Relaxed surfaces of Cd2Be3SSe4 (P1)

Miller indices refer to the conventional cell with roughly a = 12.0 Å, b = 13.5 Å, c = 12.6 Å, alpha = 90.0°, beta = 121.7°, gamma = 106.4°. A slab's termination, or an adsorbate's site, needn't be the most stable one. Unless it was free, the lattice is the bulk crystal's, which may come from another functional.

A (100) slab (48 Be, 32 Cd, 16 S and 64 Se atoms), relaxed in r2SCAN+rVV10 with the first 64 atoms held:
160
Lattice="12.5566 0 0 -0.005 13.4613 0 0 0 31.7306" pbc="T T F"
Se 4.174 0.936 12.675
Se 10.453 0.932 12.672
S 1.033 5.78 12.654
Se 7.301 5.782 12.667
Se 10.465 7.646 12.664
Se 4.142 7.661 12.67
Se 1.032 12.502 12.664
Se 7.306 12.505 12.675
Be 0.14 1.084 12.918
Be 6.415 1.089 12.931
Be 3.177 5.631 12.896
Be 9.54 5.617 12.912
Be 0.17 7.731 12.897
Be 6.395 7.821 12.921
Be 3.274 12.348 12.919
Be 9.548 12.347 12.92
Cd 0.108 4.535 14.691
Cd 3.261 2.149 14.823
Cd 9.534 2.153 14.811
Cd 6.393 4.551 14.799
Cd 3.251 8.878 14.823
Cd 9.53 8.885 14.785
Cd 0.116 11.272 14.796
Cd 6.392 11.287 14.818
Se 0.638 1.965 14.912
Se 6.913 1.971 14.938
Se 3.772 4.733 14.886
Se 10.049 4.734 14.906
Se 0.627 8.69 14.897
Se 6.91 8.708 14.916
Se 3.77 11.459 14.922
Se 10.05 11.462 14.92
S 4.149 0.872 16.814
Be 6.265 0.904 16.827
S 10.429 0.873 16.799
Be 12.543 0.9 16.803
Se 0.994 5.789 16.793
Be 3.218 5.771 16.798
S 7.291 5.827 16.793
Be 9.407 5.798 16.798
S 4.172 7.609 16.807
Be 6.281 7.648 16.807
S 10.393 7.632 16.803
Be 12.489 7.708 16.802
S 1.003 12.546 16.797
Be 3.12 12.519 16.809
Be 9.399 12.521 16.81
S 7.283 12.552 16.817
Se 0.636 1.932 18.707
Se 6.915 1.966 18.719
Se 3.802 4.714 18.694
Se 10.029 4.727 18.691
Se 0.621 8.718 18.696
Se 6.905 8.701 18.705
Se 3.764 11.454 18.697
Se 10.045 11.465 18.699
Cd 3.258 2.141 18.811
Cd 9.534 2.142 18.788
Cd 6.423 4.547 18.789
Cd 3.248 8.869 18.797
Cd 9.522 8.889 18.813
Cd 0.113 11.299 18.809
Cd 6.388 11.289 18.818
Cd 0.08 4.491 18.853
Se 7.299 9.151 6.874
S 1.039 9.214 7.045
S 4.136 11.011 7.048
S 10.485 10.992 7.042
S 1.039 2.484 7.077
S 7.323 2.471 7.064
S 4.184 4.236 7.05
S 10.462 4.243 7.074
Be 2.973 2.738 7.616
Be 9.252 2.735 7.616
Be 6.113 3.978 7.611
Be 12.389 3.988 7.638
Be 2.962 9.481 7.604
Be 9.317 9.457 7.57
Be 6.06 10.749 7.582
Be 12.407 10.729 7.605
Cd 6.442 7.965 9.049
Cd 0.164 1.242 9.097
Cd 6.449 1.225 9.083
Se 3.791 1.372 9.127
Se 10.063 1.36 9.125
Se 6.919 5.347 9.125
Se 0.656 5.361 9.144
Cd 3.31 5.498 9.055
Cd 9.576 5.49 9.084
Cd 0.175 7.965 9.061
Se 3.784 8.109 9.109
Se 10.076 8.1 9.111
Se 0.641 12.087 9.134
Se 6.92 12.069 9.11
Cd 3.292 12.231 9.091
Cd 9.579 12.208 9.065
Be 3.27 2.266 11.124
Be 9.556 2.264 11.124
Be 6.393 4.46 11.123
Be 3.265 8.988 11.113
Be 9.554 8.98 11.115
Be 0.126 11.169 11.124
Be 6.409 11.179 11.116
Be 0.175 4.517 11.176
Se 1.023 2.421 11.334
Se 7.297 2.401 11.324
Se 4.132 4.332 11.31
Se 10.456 4.326 11.321
Se 1.019 9.103 11.315
Se 7.293 9.115 11.306
Se 4.158 11.047 11.313
Se 10.43 11.043 11.311
Be 0.118 1.073 20.705
Be 6.444 1.13 20.743
Be 3.276 5.595 20.685
Be 9.538 5.606 20.689
Be 0.127 7.813 20.691
Be 6.402 7.804 20.698
Be 3.272 12.335 20.699
Be 9.537 12.338 20.696
Se 4.148 7.662 20.947
Se 4.171 0.938 20.963
Se 10.41 0.941 20.953
Se 1.017 5.745 20.96
Se 7.293 5.735 20.957
Se 10.43 7.666 20.95
Se 1.013 12.481 20.965
Se 7.289 12.494 20.972
Se 0.993 2.37 22.318
S 7.273 2.373 22.265
Se 4.156 4.287 22.291
Se 10.397 4.293 22.292
Se 0.999 9.105 22.318
Se 7.27 9.099 22.323
Se 4.129 11.034 22.32
Se 10.416 11.031 22.308
Be 3.261 2.236 22.6
Be 9.427 2.246 22.567
Be 6.441 4.342 22.567
Be 0.108 4.434 22.602
Be 3.26 8.956 22.606
Be 9.532 8.96 22.604
Be 0.12 11.179 22.611
Be 6.386 11.177 22.613
Cd 6.139 0.893 24.014
Cd 12.3 0.855 24.067
Cd 2.949 5.808 24.065
Cd 9.235 5.827 24.08
Cd 6.094 7.491 24.054
Cd 12.369 7.56 24.08
Cd 2.952 12.601 24.085
Cd 9.217 12.556 24.069
Se 3.725 1.544 24.646
Se 9.874 1.538 24.623
Se 6.835 5.073 24.626
Se 3.693 8.218 24.646
Se 0.53 5.142 24.654
Se 9.952 8.244 24.655
Se 0.529 11.921 24.655
Se 6.792 11.927 24.65

A (100) slab (48 Be, 32 Cd, 16 S and 64 Se atoms), relaxed in r2SCAN+rVV10 with the first 64 atoms held:
160
Lattice="12.5566 0 0 -0.005 13.4613 0 0 0 31.7206" pbc="T T F"
Cd 6.395 7.917 12.792
Cd 0.128 1.208 12.919
Cd 6.409 1.192 12.898
Cd 3.265 5.534 12.913
Cd 9.549 5.531 12.924
Cd 0.124 7.933 12.9
Cd 3.261 12.266 12.887
Cd 9.538 12.26 12.925
Se 3.786 1.382 13.021
Se 10.063 1.38 13.023
Se 6.926 5.347 13.014
Se 0.644 5.353 13.039
Se 3.78 8.115 13.007
Se 10.06 8.114 12.987
Se 0.64 12.09 13.017
Se 6.915 12.072 12.998
Be 3.135 2.441 14.911
Be 9.412 2.44 14.91
S 1.019 2.472 14.918
S 7.296 2.466 14.898
S 4.16 4.254 14.901
Be 6.274 4.282 14.904
S 10.437 4.254 14.916
Be 12.552 4.285 14.928
S 1.022 9.208 14.894
Be 3.138 9.179 14.899
Se 7.282 9.17 14.894
Be 9.505 9.153 14.9
Be 0.012 11.03 14.908
S 4.124 11.014 14.904
S 10.459 10.991 14.908
Be 6.22 11.09 14.903
Se 3.781 1.385 16.8
Se 10.057 1.374 16.798
Se 0.646 5.347 16.82
Se 6.923 5.313 16.808
Se 3.76 8.109 16.793
Se 10.09 8.095 16.795
Se 0.635 12.082 16.807
Se 6.909 12.1 16.797
Cd 0.124 1.209 16.919
Cd 6.405 1.219 16.911
Cd 3.265 5.524 16.889
Cd 9.546 5.523 16.913
Cd 0.154 7.928 16.89
Cd 3.253 12.27 16.915
Cd 9.535 12.25 16.898
Cd 6.368 7.873 16.954
Be 3.273 2.262 18.803
Be 9.564 2.261 18.803
Be 6.4 4.453 18.81
Be 3.266 8.988 18.796
Be 9.562 8.975 18.793
Be 0.131 11.176 18.8
Be 6.412 11.189 18.794
Be 0.179 4.518 18.858
Se 4.148 4.313 19.047
Se 4.171 11.032 19.042
Se 10.444 11.027 19.043
Se 1.036 2.435 19.064
Se 7.315 2.417 19.064
Se 10.471 4.309 19.055
Se 1.032 9.124 19.053
Se 7.313 9.14 19.052
Se 9.987 11.675 7.047
Se 0.563 1.827 7.067
Se 6.826 1.831 7.072
Se 3.699 4.933 7.069
Se 9.97 4.925 7.068
Se 0.55 8.547 7.067
Se 6.842 8.564 7.108
Se 3.674 11.65 7.056
Cd 2.978 2.515 7.642
Cd 9.245 2.51 7.64
Cd 12.385 4.239 7.649
Cd 2.966 9.229 7.649
Cd 9.265 9.262 7.617
Cd 6.093 10.981 7.62
Cd 12.393 10.969 7.631
Cd 6.114 4.255 7.657
Be 0.141 1.111 9.115
Be 6.414 1.097 9.117
Be 3.283 5.643 9.12
Be 9.55 5.64 9.118
Be 0.119 7.846 9.119
Be 3.274 12.355 9.113
Be 9.552 12.368 9.103
Be 6.461 7.904 9.186
Se 4.155 0.964 9.411
Se 10.437 0.973 9.407
Se 1.015 5.781 9.42
Se 7.298 5.796 9.432
Se 4.174 7.71 9.422
Se 10.406 7.715 9.408
Se 1.01 12.5 9.416
Se 7.296 12.481 9.405
Se 1.032 2.413 10.77
Se 7.314 2.407 10.757
Se 4.173 4.327 10.765
Se 10.451 4.332 10.769
Se 1.019 9.149 10.759
S 7.312 9.151 10.753
Se 4.186 11.041 10.756
Se 10.416 11.057 10.76
Be 3.285 2.263 11.026
Be 9.567 2.265 11.025
Be 0.147 4.478 11.035
Be 6.429 4.468 11.025
Be 3.27 8.995 11.018
Be 9.465 9.007 11.002
Be 6.462 11.118 11.002
Be 0.122 11.203 11.025
Se 4.159 0.953 20.409
Se 10.439 0.951 20.405
S 1.018 5.76 20.395
Se 7.289 5.763 20.401
Se 4.129 7.677 20.402
Se 10.455 7.662 20.392
Se 1.016 12.485 20.401
Se 7.294 12.487 20.407
Be 0.135 1.087 20.602
Be 6.411 1.085 20.608
Be 3.17 5.636 20.575
Be 9.54 5.62 20.593
Be 0.168 7.724 20.577
Be 6.392 7.815 20.598
Be 3.268 12.35 20.599
Be 9.546 12.352 20.599
Se 0.637 1.991 22.593
Se 6.923 1.98 22.609
Cd 3.293 2.12 22.645
Cd 9.583 2.13 22.64
Cd 0.18 4.619 22.583
Cd 6.419 4.585 22.621
Se 3.759 4.736 22.57
Se 10.069 4.738 22.59
Se 0.639 8.662 22.589
Se 6.916 8.707 22.593
Cd 9.572 8.851 22.605
Cd 0.163 11.286 22.624
Cd 6.433 11.315 22.64
Se 3.776 11.447 22.601
Se 10.061 11.456 22.597
Cd 3.296 8.835 22.656
Be 6.099 0.606 24.111
Be 12.375 0.61 24.097
Be 3.021 6.078 24.133
Be 9.231 6.101 24.096
Be 6.117 7.337 24.108
Be 12.322 7.36 24.123
Be 2.953 12.824 24.103
Be 9.236 12.828 24.106
S 7.306 5.815 24.644
S 1.021 12.559 24.635
S 4.168 0.867 24.655
S 10.449 0.873 24.653
S 4.196 7.604 24.673
S 10.401 7.633 24.657
S 7.307 12.562 24.656
Se 1 5.751 24.806

A (010) slab (24 Be, 16 Cd, 8 S and 32 Se atoms), relaxed in r2SCAN+rVV10 with the first 32 atoms held:
80
Lattice="11.956 0 0 -5.372 10.692 0 0 0 26.2079" pbc="T T F"
Se 6.319 1.01 10.813
Se -2.346 6.358 10.808
Be 7.657 2.819 11.042
Be -1.015 8.174 11.033
Be 4.206 1.253 11.54
Be 7.505 6.61 11.539
Se 6.491 4.593 11.773
Se -2.178 9.942 11.79
S 0.974 4.286 12.123
S 4.277 9.623 12.127
Be 10.759 0.732 12.162
Be 2.077 6.089 12.15
Se 9.28 2.404 12.541
Se 0.599 7.765 12.527
Cd -1.455 4.73 12.67
Cd 1.85 10.074 12.671
Se 4.281 2.235 13.555
Be 5.231 4.295 13.609
Se 7.604 7.615 13.554
Be -3.382 9.677 13.686
Se 0.364 0.535 13.791
Se 3.655 5.88 13.756
Cd 1.742 2.762 13.981
Cd 5.055 8.098 13.988
Cd 8.166 2.48 14.928
Cd -0.584 7.87 14.877
Se 6.811 0.236 15.128
Se -1.838 5.571 15.136
Be 4.646 0.87 15.314
Be 7.999 6.278 15.307
Se 6.582 4.521 15.381
S -2.087 9.882 15.374
Se 6.222 1.07 7.13
Se -2.441 6.415 7.128
Se 5.38 4.676 7.322
Se -3.292 10.024 7.331
Be 6.691 3.053 7.766
Be -1.979 8.4 7.763
Cd 3.791 1.164 7.932
Cd 7.085 6.509 7.931
Se 0.061 4.227 8.585
Se 3.353 9.576 8.587
Be -1.953 5.149 8.893
Be 1.339 10.499 8.896
Cd 9.805 1.123 8.992
Se 8.492 3.363 9.004
Cd 1.131 6.474 8.983
Se -0.178 8.716 8.998
Cd 4.649 4.667 9.853
Cd -4.015 10.008 9.865
Se 3.097 2.535 10.056
Se 6.386 7.878 10.055
S -0.148 1.285 10.448
Be 0.897 3.149 10.353
S 3.135 6.634 10.439
Be 4.187 8.494 10.352
Cd 11.405 0.537 16.295
Cd 2.785 5.796 16.264
Se 1.165 3.713 16.369
Se 4.484 9.088 16.354
Be -0.982 4.301 16.849
Be 2.368 9.72 16.821
S 9.84 2.485 16.876
Se 1.181 7.803 16.862
Se 7.679 7.552 17.142
Se 4.374 2.161 17.165
Be 5.511 7.461 17.342
Be -2.937 9.465 17.339
Be 2.21 2.101 17.353
Be 5.7 4.078 17.44
Se 1.225 0.427 18.158
Be 8.332 2.008 18.174
Se 4.522 5.792 18.177
Be -0.42 7.291 18.219
S 7.828 0.101 18.573
Cd 5.37 0.165 18.575
S -0.908 5.386 18.606
Cd 8.595 5.552 18.575
Se -1.572 8.905 19.026
Se 7.123 3.541 19.066

A (1-10) slab (48 Be, 32 Cd, 16 S and 64 Se atoms), relaxed in r2SCAN+rVV10 with the first 90 atoms held:
160
Lattice="12.5566 0 0 6.2641 13.9215 0 0 0 32.7931" pbc="T T F"
Se 4.176 1.094 11.444
Se 10.449 1.091 11.448
Se 7.311 3.082 11.396
Se 13.594 3.073 11.389
Be 3.279 3.137 11.681
Be 9.553 3.137 11.682
Se 10.029 11.347 11.832
Se 16.359 11.339 11.843
Cd 6.423 11.284 12.027
Cd 12.637 11.288 12.112
Be 9.535 13.366 12.676
Be 15.831 13.354 12.683
Se 7.301 13.642 12.768
Se 13.582 13.652 12.756
S 4.149 7.261 13.132
Be 6.265 7.293 13.119
S 10.429 7.252 13.12
Be 12.543 7.274 13.104
Se 3.775 3.875 13.744
Se 10.055 3.875 13.741
Cd 9.534 9.543 13.685
Cd 15.815 9.558 13.702
Cd 6.397 3.679 13.787
Cd 12.678 3.653 13.782
Se 13.192 9.334 13.771
Se 6.915 9.367 13.756
Be 3.125 5.944 14.379
Be 9.404 5.946 14.378
S 7.288 5.973 14.362
S 13.565 5.955 14.352
Se 10.411 13.493 14.734
Se 16.735 13.478 14.739
Be 6.439 13.701 14.849
Be 12.664 13.782 14.805
Cd 9.535 1.917 15.421
Cd 3.256 1.938 15.453
Se 6.915 1.879 15.638
Se 13.189 1.853 15.636
Be 12.669 10.092 15.813
Be 6.448 10.172 15.804
S 7.302 12.12 16.019
Se 13.57 12.131 16.027
Se 10.417 10.154 16.082
Se 16.74 10.157 16.091
Be 9.446 12.179 16.297
Be 15.809 12.18 16.318
Se 3.769 6.475 16.481
Se 10.05 6.485 16.475
Cd 6.393 6.439 16.683
Cd 12.674 6.44 16.67
Be 9.542 8.501 17.32
Be 15.833 8.5 17.321
Se 7.305 8.806 17.39
Se 13.584 8.793 17.402
Be 6.286 2.416 17.738
S 10.398 2.402 17.746
Be 12.494 2.456 17.693
S 4.177 2.388 17.764
Cd 3.253 4.672 18.337
Cd 9.527 4.698 18.335
Se 6.91 4.487 18.386
Se 13.183 4.494 18.367
Cd 6.377 12.624 18.352
Cd 12.662 12.71 18.42
Se 10.041 12.902 18.358
Se 16.318 12.916 18.372
Se 0.999 1.06 19.01
Be 3.223 1.051 19.026
S 7.296 1.088 18.984
Be 9.412 1.07 19.008
Se 4.165 8.623 19.376
Se 10.443 8.628 19.376
Be 6.41 8.902 19.449
Be 12.684 8.915 19.455
Cd 9.53 10.988 20.094
Cd 15.803 10.982 20.083
Se 6.907 10.916 20.286
Se 13.182 10.938 20.3
Be 12.686 5.212 20.441
Be 6.405 5.206 20.455
Se 4.162 5.266 20.733
Se 10.445 5.269 20.73
Se 7.306 7.248 20.675
Se 13.581 7.258 20.681
Be 9.548 7.312 20.966
Be 15.822 7.312 20.967
Se 3.807 1.593 21.128
Se 10.034 1.601 21.117
Cd 6.428 1.537 21.312
Cd 12.642 1.541 21.397
Se 3.604 2.286 7.069
Se 9.872 2.262 7.086
Cd 6.036 2.511 7.823
Cd 12.307 2.487 7.831
Se 7.305 4.72 8.083
Se 13.573 4.701 8.076
S 10.369 12.105 8.32
S 16.734 12.088 8.337
Be 2.961 3.836 8.378
Be 9.238 3.827 8.383
Se 9.841 8.707 8.903
Se 16.253 8.702 8.901
Be 6.047 12.32 8.919
Be 12.234 12.361 8.892
Cd 9.605 0.419 8.979
Cd 3.323 0.462 8.973
Se 0.661 0.366 9.134
Se 6.925 0.373 9.11
Cd 12.291 8.602 9.508
Cd 6.15 8.662 9.51
Be 9.465 10.792 9.645
Se 13.561 10.835 9.613
S 7.287 10.878 9.622
Be 15.871 10.761 9.659
Se 4.155 4.496 10.105
Se 10.437 4.488 10.104
Be 6.449 4.732 10.121
Be 12.732 4.722 10.119
Cd 3.277 6.947 10.756
Cd 9.537 6.919 10.76
Se 6.925 6.732 11.049
Se 13.212 6.723 11.03
Be 12.688 1.047 11.205
Be 6.413 1.053 11.189
Be 3.267 3.611 21.933
Be 9.535 3.623 21.927
Se 7.3 3.908 22.027
Se 13.58 3.91 22.043
Be 6.266 11.366 22.45
S 10.394 11.418 22.476
Be 12.544 11.376 22.458
S 16.679 11.405 22.464
Se 3.813 8.03 23.011
Se 10.096 8.039 23.005
Se 13.168 13.511 23.02
Cd 15.793 13.712 23.024
Se 6.887 13.495 23.069
Cd 9.52 13.734 23.057
Cd 6.481 7.805 23.18
Cd 12.763 7.833 23.18
Be 9.152 9.987 23.191
Be 15.433 9.984 23.195
S 7.262 10.136 23.764
S 13.547 10.157 23.777
Se 4.172 3.803 24.004
Se 10.426 3.808 24.001
Be 6.485 4.048 24.153
Be 12.729 4.092 24.16
Cd 2.868 6.008 24.363
Cd 9.155 6.03 24.364
Be 6.179 0.844 24.657
Be 12.389 0.784 24.704
Be 3.101 2.216 25.026
Be 9.297 2.221 24.976
Se 6.744 6.03 25.113
Se 13.011 6.067 25.113
S 7.301 2.428 25.227
Se 4.204 0.443 25.417
Se 10.383 0.437 25.407
Se 13.558 2.437 25.421

A (110) slab (48 Be, 32 Cd, 16 S and 64 Se atoms), relaxed in r2SCAN+rVV10 with the first 80 atoms held:
160
Lattice="12.5566 0 0 6.2826 19.3879 0 0 0 25.8346" pbc="T T F"
Se 7.319 17.704 10.531
S 13.608 17.708 10.519
Se 6.928 5.554 10.556
Se 13.202 5.575 10.556
Se 6.931 13.269 10.617
Se 13.214 13.276 10.592
Cd 9.552 13.489 10.597
Cd 15.836 13.481 10.605
Be 3.298 1.871 10.742
Cd 3.271 5.655 10.718
Cd 9.545 5.664 10.743
Be 9.559 17.44 10.663
Be 15.752 17.459 10.655
Be 9.558 1.881 10.751
S 7.307 9.835 10.823
Be 9.423 9.812 10.801
S 13.583 9.84 10.802
Be 15.7 9.811 10.799
Se 1.048 1.886 11.049
Se 7.324 1.872 11.042
Se 10.484 19.325 11.452
Se 16.717 19.334 11.464
S 4.168 11.384 11.703
Be 6.283 11.406 11.729
S 10.448 11.392 11.69
Be 12.561 11.414 11.707
Cd 12.683 15.619 11.672
Be 12.745 19.283 11.697
Be 6.423 3.779 11.839
Be 12.704 3.795 11.84
Cd 6.412 15.579 11.774
Be 6.414 19.349 11.762
Cd 6.412 7.747 11.935
Cd 12.693 7.76 11.933
Se 3.788 7.95 11.912
Se 10.069 7.959 11.919
Se 16.347 15.693 11.94
Se 4.18 3.53 11.975
Se 10.463 3.534 11.977
Se 10.068 15.684 11.957
Se 7.325 4.156 13.857
Se 13.599 4.152 13.868
Se 6.934 11.391 13.898
Se 13.211 11.368 13.871
Se 6.928 19.132 13.935
Se 13.203 19.126 13.909
Cd 15.826 19.326 13.938
Cd 9.549 19.35 13.908
Be 3.284 3.894 14.003
Be 9.567 3.895 14.003
Cd 9.553 11.51 14.046
Be 3.295 7.728 14.093
Be 9.56 7.729 14.094
Cd 15.833 11.498 14.066
Be 15.793 15.648 14.115
S 7.31 15.699 14.138
Be 9.426 15.671 14.128
Se 13.569 15.666 14.119
Se 7.323 7.749 14.406
Se 13.603 7.734 14.396
Se 4.184 5.795 14.801
Se 10.462 5.796 14.806
S 16.747 17.241 15.033
S 10.412 17.263 15.041
Cd 6.409 2.031 15.1
Cd 12.685 2.033 15.127
Be 6.428 5.805 15.09
Be 12.703 5.803 15.104
Be 6.299 17.274 15.052
Be 12.507 17.329 15.077
Be 12.688 9.629 15.184
Cd 6.441 13.598 15.238
Se 10.048 13.804 15.242
Se 16.378 13.791 15.238
Se 3.786 2.134 15.302
Se 10.063 2.131 15.302
Se 4.202 9.382 15.326
Se 10.436 9.39 15.321
Be 6.466 9.661 15.258
Cd 12.655 13.518 15.266
Se 6.733 7.445 7.132
Se 13.01 7.47 7.137
Se 7.263 11.86 7.122
Se 13.553 11.88 7.095
Se 6.757 19.021 7.057
Se 13.045 19.036 7.1
Se 13.531 3.988 7.196
S 7.289 4.004 7.366
Se 7.278 15.437 7.611
Se 13.551 15.463 7.64
Cd 2.902 7.592 7.714
Cd 9.173 7.618 7.712
Cd 9.177 19.175 7.776
Cd 15.477 19.203 7.758
Be 2.945 3.937 7.923
Be 9.219 11.721 7.858
Be 15.503 11.722 7.85
Be 9.17 3.96 7.957
Be 9.343 15.353 7.995
Be 15.614 15.351 7.994
Se 10.462 13.501 8.076
Se 16.742 13.504 8.082
S 4.157 5.517 8.29
S 10.404 5.538 8.303
Be 6.352 5.594 8.317
Be 12.581 5.639 8.327
Cd 6.472 9.726 8.391
Cd 12.755 9.757 8.371
Be 6.505 13.507 8.394
Be 12.786 13.512 8.38
Cd 12.786 1.844 8.479
Cd 6.523 1.88 8.474
Be 6.474 17.33 8.456
Be 12.803 17.362 8.539
Se 3.85 2.082 8.59
Se 10.115 2.105 8.598
Se 3.812 9.869 8.622
Se 10.096 9.877 8.627
Se 10.476 17.09 8.64
Se 16.72 17.097 8.639
Se 6.955 5.602 17.248
S 7.302 10.014 17.176
Se 13.583 9.973 17.235
Se 6.955 17.197 17.233
Se 13.223 17.224 17.235
Se 13.236 5.617 17.272
Cd 3.364 5.835 17.377
Cd 9.619 5.805 17.365
Be 3.346 9.733 17.403
Be 9.501 9.767 17.377
Be 3.19 2.112 17.539
Be 9.471 2.109 17.535
S 7.268 2.185 17.547
Be 15.933 13.549 17.457
Be 9.623 13.569 17.462
Cd 15.888 17.347 17.457
Cd 9.611 17.361 17.484
S 0.992 2.184 17.563
Be 6.236 11.663 17.8
Se 7.317 13.55 17.769
Se 13.593 13.555 17.777
Be 6.009 3.746 17.891
Be 12.296 3.75 17.899
Be 12.445 11.712 17.869
Cd 12.22 7.907 18.045
Cd 6.095 7.953 18.021
Be 6.077 15.34 17.989
Be 12.361 15.355 17.983
Cd 12.319 0.089 18.13
Cd 6.036 0.108 18.157
Se 4.173 11.618 18.232
Se 10.374 11.63 18.24
S 4.128 3.704 18.482
S 10.412 3.698 18.484
Se 9.87 0.249 18.704
Se 3.587 0.263 18.725
Se 10.406 15.213 18.724
Se 16.675 15.206 18.723
Se 3.682 8.038 18.788
Se 9.794 8.045 18.76
